Relaxed structures: P63/mmc MoSe2(0001) on Pbam Bi2Al4O9(100)

10 cells of MoSe2(0001) on 2 of Bi2Al4O9(100), with [1-100] along [001]; the film is strained by −1.0% and −2.1% in the plane and +1.1% along its normal. The learned potential PET-MAD placed the film on the substrate, for up to three pairs of terminations. DFT then relaxed up to 6 Å on each side of the interface, with the rest of the substrate held and the rest of the film rigid, and the same atoms of each slab alone.

The interface (40 Al, 20 Bi, 40 Mo, 90 O and 80 Se atoms), relaxed in r2SCAN+rVV10:
270
Lattice="5.6766 0 0 0 16.2032 0 0 0 60.48" pbc="T T F"
Bi 0.001 1.065 6.89
Bi 0.001 9.166 6.89
O 0.001 7.503 8.103
O 0.001 15.604 8.103
O 1.371 1.789 8.214
O 4.304 1.779 8.218
O 1.371 9.891 8.214
O 4.304 9.881 8.218
O 2.837 7.452 8.304
O 2.837 15.554 8.304
Al 2.838 2.262 8.987
Al 2.838 10.364 8.987
Al 1.436 7.83 9.268
Al 4.241 7.832 9.264
Al 1.436 15.932 9.268
Al 4.241 15.933 9.264
O 2.837 3.84 9.608
O 2.837 11.942 9.608
O 5.676 0.478 10.341
O 2.834 0.953 10.308
O 5.676 8.58 10.341
O 2.834 9.054 10.308
O 1.448 6.399 10.41
O 4.227 6.402 10.41
O 1.448 14.501 10.41
O 4.227 14.503 10.41
Al 2.839 5.299 10.533
Al 2.839 13.4 10.533
Bi 0 2.693 10.659
Bi 0 10.794 10.659
Bi 5.676 6.749 11.934
Bi 5.676 14.851 11.934
Al 2.837 1.318 12.079
O 0 4.592 12.122
Al 2.837 9.42 12.079
O 0 12.694 12.122
O 2.838 4.758 12.202
O 2.838 12.86 12.202
O 1.407 2.356 12.258
O 4.268 2.356 12.255
O 1.407 10.458 12.258
O 4.268 10.458 12.255
O 2.838 0 13.223
Al 1.477 4.051 13.223
Al 4.199 4.051 13.223
O 2.838 8.102 13.223
Al 1.477 12.152 13.223
Al 4.199 12.152 13.223
O 1.421 5.721 14.197
O 4.256 5.721 14.197
O 1.421 13.822 14.197
O 4.256 13.822 14.197
O 2.838 3.345 14.28
O 0 3.496 14.324
O 2.838 11.447 14.28
O 0 11.598 14.324
Al 2.838 6.788 14.368
Al 2.838 14.89 14.368
Bi 0 1.337 14.507
Bi 0 9.439 14.507
Bi 0 5.388 15.786
Bi 0 13.49 15.786
Al 2.838 2.737 15.926
Al 2.838 10.839 15.926
O 2.838 7.396 16.013
O 0 7.547 15.969
O 2.838 15.497 16.013
O 0 15.649 15.969
O 1.421 1.67 16.097
O 4.256 1.67 16.097
O 1.421 9.771 16.097
O 4.256 9.771 16.097
Al 1.477 0 17.071
Al 4.199 0 17.071
O 2.838 4.051 17.071
Al 1.477 8.102 17.071
Al 4.199 8.102 17.071
O 2.838 12.152 17.071
O 1.421 6.432 18.044
O 4.256 6.432 18.044
O 1.421 14.533 18.044
O 4.256 14.533 18.044
O 2.838 0.706 18.128
O 2.838 8.807 18.128
O 0 0.554 18.172
Al 2.838 5.364 18.215
O 0 8.656 18.172
Al 2.838 13.466 18.215
Bi 0 2.713 18.355
Bi 0 10.815 18.355
Bi 0 6.764 19.634
Bi 0 14.866 19.634
Al 2.838 1.313 19.774
O 0 4.605 19.817
Al 2.838 9.415 19.774
O 0 12.707 19.817
O 1.421 2.381 19.945
O 4.256 2.381 19.945
O 2.838 4.757 19.861
O 1.421 10.482 19.945
O 4.256 10.482 19.945
O 2.838 12.858 19.861
O 2.838 0 20.918
Al 1.477 4.051 20.918
Al 4.199 4.051 20.918
O 2.838 8.102 20.918
Al 1.477 12.152 20.918
Al 4.199 12.152 20.918
O 2.844 3.341 21.933
O 1.398 5.736 21.867
O 4.266 5.756 21.898
O 2.842 11.442 21.93
O 1.4 13.837 21.868
O 4.269 13.857 21.894
O 5.665 3.511 22.031
O 5.665 11.611 22.029
Al 2.819 6.777 22.064
Al 2.822 14.878 22.064
Bi 5.673 1.353 22.223
Bi 0.011 9.454 22.212
Bi 5.671 5.406 23.486
Bi 5.669 13.504 23.487
Al 2.894 2.809 23.6
Al 2.905 10.909 23.594
O 1.459 1.768 23.739
O 4.23 9.737 23.734
O 1.459 9.88 23.741
O 4.23 1.647 23.76
O 2.764 7.138 23.846
O 0.046 7.629 23.797
O 2.774 15.236 23.846
O 0.042 15.73 23.804
O 3.033 4.273 24.501
O 3.094 12.371 24.49
Al 1.474 0.344 24.834
Al 1.47 8.454 24.836
Al 4.281 0.206 24.942
Al 4.274 8.308 24.919
Al 2.844 5.827 25.168
Al 2.868 13.919 25.159
O 4.339 6.444 25.808
O 4.341 14.548 25.836
O 2.845 0.608 25.864
O 2.849 8.721 25.855
O 0.073 8.679 26.047
O 1.406 14.084 26.043
O 0.087 0.56 26.062
O 1.407 6.027 26.089
Bi 0.048 6.99 27.235
Bi 0.098 15.058 27.234
Se 4.206 1.547 30.375
Se 1.37 3.166 30.382
Se 4.212 4.784 30.385
Se 1.394 6.393 30.413
Se 4.198 8.027 30.39
Se 1.364 9.641 30.362
Se 4.196 11.264 30.366
Se 1.361 12.885 30.363
Se 4.185 14.507 30.391
Se 1.377 16.144 30.39
Mo 3.249 9.65 32.049
Mo 0.411 11.264 32.038
Mo 3.245 12.88 32.048
Mo 0.415 14.508 32.042
Mo 0.413 1.549 32.057
Mo 3.26 3.163 32.057
Mo 0.42 4.778 32.064
Mo 3.272 6.403 32.072
Mo 0.42 8.028 32.052
Mo 3.258 16.133 32.06
Se 4.207 1.544 33.735
Se 1.372 3.161 33.733
Se 4.212 4.779 33.741
Se 1.371 6.408 33.733
Se 4.21 8.037 33.731
Se 1.363 9.652 33.721
Se 4.204 11.267 33.719
Se 1.357 12.884 33.717
Se 4.204 14.501 33.722
Se 1.363 16.123 33.726
Se 0.411 1.543 36.981
Se 3.249 3.163 36.981
Se 0.411 4.784 36.981
Se 3.249 6.404 36.981
Se 0.411 8.024 36.981
Se 3.249 9.645 36.981
Se 0.411 11.265 36.981
Se 3.249 12.885 36.981
Se 0.411 14.506 36.981
Se 3.249 16.126 36.981
Mo 4.199 1.543 38.657
Mo 1.361 3.163 38.657
Mo 4.199 4.784 38.657
Mo 1.361 6.404 38.657
Mo 4.199 8.024 38.657
Mo 1.361 9.645 38.657
Mo 4.199 11.265 38.657
Mo 1.361 12.885 38.657
Mo 4.199 14.506 38.657
Mo 1.361 16.126 38.657
Se 0.41 1.544 40.333
Se 3.249 3.164 40.333
Se 0.41 4.784 40.333
Se 3.249 6.405 40.333
Se 0.41 8.025 40.333
Se 3.249 9.645 40.333
Se 0.41 11.266 40.333
Se 3.249 12.886 40.333
Se 0.41 14.506 40.333
Se 3.249 16.127 40.333
Se 4.195 1.543 43.612
Se 1.357 3.163 43.612
Se 4.195 4.784 43.612
Se 1.357 6.404 43.612
Se 4.195 8.024 43.612
Se 1.357 9.645 43.612
Se 4.195 11.265 43.612
Se 1.357 12.885 43.612
Se 4.195 14.506 43.612
Se 1.357 16.126 43.612
Mo 0.408 1.542 45.287
Mo 3.246 3.163 45.287
Mo 0.408 4.783 45.287
Mo 3.246 6.403 45.287
Mo 0.408 8.024 45.287
Mo 3.246 9.644 45.287
Mo 0.408 11.264 45.287
Mo 3.246 12.885 45.287
Mo 0.408 14.505 45.287
Mo 3.246 16.125 45.287
Se 4.197 1.542 46.963
Se 1.358 3.162 46.963
Se 4.197 4.783 46.963
Se 1.358 6.403 46.963
Se 4.197 8.023 46.963
Se 1.358 9.643 46.963
Se 4.197 11.264 46.963
Se 1.358 12.884 46.963
Se 4.197 14.504 46.963
Se 1.358 16.125 46.963
Se 0.414 1.544 50.249
Se 3.252 3.164 50.249
Se 0.414 4.785 50.249
Se 3.252 6.405 50.249
Se 0.414 8.025 50.249
Se 3.252 9.646 50.249
Se 0.414 11.266 50.249
Se 3.252 12.886 50.249
Se 0.414 14.507 50.249
Se 3.252 16.127 50.249
Mo 4.202 1.544 51.914
Mo 1.364 3.165 51.914
Mo 4.202 4.785 51.914
Mo 1.364 6.405 51.914
Mo 4.202 8.025 51.914
Mo 1.364 9.646 51.914
Mo 4.202 11.266 51.914
Mo 1.364 12.886 51.914
Mo 4.202 14.507 51.914
Mo 1.364 16.127 51.914
Se 0.415 1.546 53.586
Se 3.253 3.166 53.586
Se 0.415 4.786 53.586
Se 3.253 6.406 53.586
Se 0.415 8.027 53.586
Se 3.253 9.647 53.586
Se 0.415 11.267 53.586
Se 3.253 12.888 53.586
Se 0.415 14.508 53.586
Se 3.253 16.128 53.586

The strained slab of P63/mmc MoSe2(0001) alone (40 Mo and 80 Se atoms), relaxed in r2SCAN+rVV10:
120
Lattice="5.6766 0 0 0 16.2032 0 0 0 38.4" pbc="T T F"
Se 4.187 1.534 7.592
Se 1.349 3.155 7.592
Se 4.187 4.775 7.592
Se 1.349 6.396 7.592
Se 4.187 8.016 7.592
Se 1.349 9.636 7.592
Se 4.187 11.256 7.592
Se 1.349 12.877 7.592
Se 4.187 14.497 7.592
Se 1.349 16.117 7.592
Mo 0.399 1.534 9.264
Mo 3.238 3.155 9.264
Mo 0.399 4.775 9.264
Mo 3.238 6.395 9.264
Mo 0.399 8.016 9.264
Mo 3.238 9.636 9.264
Mo 0.399 11.256 9.264
Mo 3.238 12.877 9.264
Mo 0.399 14.497 9.264
Mo 3.238 16.117 9.264
Se 4.188 1.534 10.938
Se 1.349 3.155 10.938
Se 4.188 4.775 10.938
Se 1.349 6.395 10.938
Se 4.188 8.015 10.938
Se 1.349 9.636 10.938
Se 4.188 11.256 10.938
Se 1.349 12.877 10.938
Se 4.188 14.497 10.938
Se 1.349 16.117 10.938
Se 0.398 1.532 14.206
Se 3.237 3.153 14.206
Se 0.398 4.773 14.206
Se 3.237 6.393 14.206
Se 0.398 8.014 14.206
Se 3.237 9.634 14.206
Se 0.398 11.254 14.206
Se 3.237 12.875 14.206
Se 0.398 14.495 14.206
Se 3.237 16.115 14.206
Mo 4.186 1.532 15.882
Mo 1.348 3.153 15.882
Mo 4.186 4.773 15.882
Mo 1.348 6.393 15.882
Mo 4.186 8.014 15.882
Mo 1.348 9.634 15.882
Mo 4.186 11.254 15.882
Mo 1.348 12.874 15.882
Mo 4.186 14.495 15.882
Mo 1.348 16.115 15.882
Se 0.398 1.533 17.559
Se 3.236 3.153 17.559
Se 0.398 4.774 17.559
Se 3.236 6.394 17.559
Se 0.398 8.014 17.559
Se 3.236 9.635 17.559
Se 0.398 11.255 17.559
Se 3.236 12.875 17.559
Se 0.398 14.495 17.559
Se 3.236 16.116 17.559
Se 4.183 1.532 20.837
Se 1.344 3.153 20.837
Se 4.183 4.773 20.837
Se 1.344 6.393 20.837
Se 4.183 8.014 20.837
Se 1.344 9.634 20.837
Se 4.183 11.254 20.837
Se 1.344 12.874 20.837
Se 4.183 14.495 20.837
Se 1.344 16.115 20.837
Mo 0.395 1.532 22.512
Mo 3.233 3.152 22.512
Mo 0.395 4.772 22.512
Mo 3.233 6.392 22.512
Mo 0.395 8.013 22.512
Mo 3.233 9.633 22.512
Mo 0.395 11.253 22.512
Mo 3.233 12.874 22.512
Mo 0.395 14.494 22.512
Mo 3.233 16.114 22.512
Se 4.184 1.531 24.188
Se 1.346 3.151 24.188
Se 4.184 4.772 24.188
Se 1.346 6.392 24.188
Se 4.184 8.012 24.188
Se 1.346 9.633 24.188
Se 4.184 11.253 24.188
Se 1.346 12.873 24.188
Se 4.184 14.494 24.188
Se 1.346 16.114 24.188
Se 0.401 1.533 27.474
Se 3.24 3.154 27.474
Se 0.401 4.774 27.474
Se 3.24 6.394 27.474
Se 0.401 8.014 27.474
Se 3.24 9.635 27.474
Se 0.401 11.255 27.474
Se 3.24 12.875 27.474
Se 0.401 14.496 27.474
Se 3.24 16.116 27.474
Mo 4.189 1.533 29.14
Mo 1.351 3.154 29.14
Mo 4.189 4.774 29.14
Mo 1.351 6.394 29.14
Mo 4.189 8.015 29.14
Mo 1.351 9.635 29.14
Mo 4.189 11.255 29.14
Mo 1.351 12.876 29.14
Mo 4.189 14.496 29.14
Mo 1.351 16.116 29.14
Se 0.402 1.535 30.812
Se 3.241 3.155 30.812
Se 0.402 4.775 30.812
Se 3.241 6.396 30.812
Se 0.402 8.016 30.812
Se 3.241 9.636 30.812
Se 0.402 11.257 30.812
Se 3.241 12.877 30.812
Se 0.402 14.497 30.812
Se 3.241 16.118 30.812
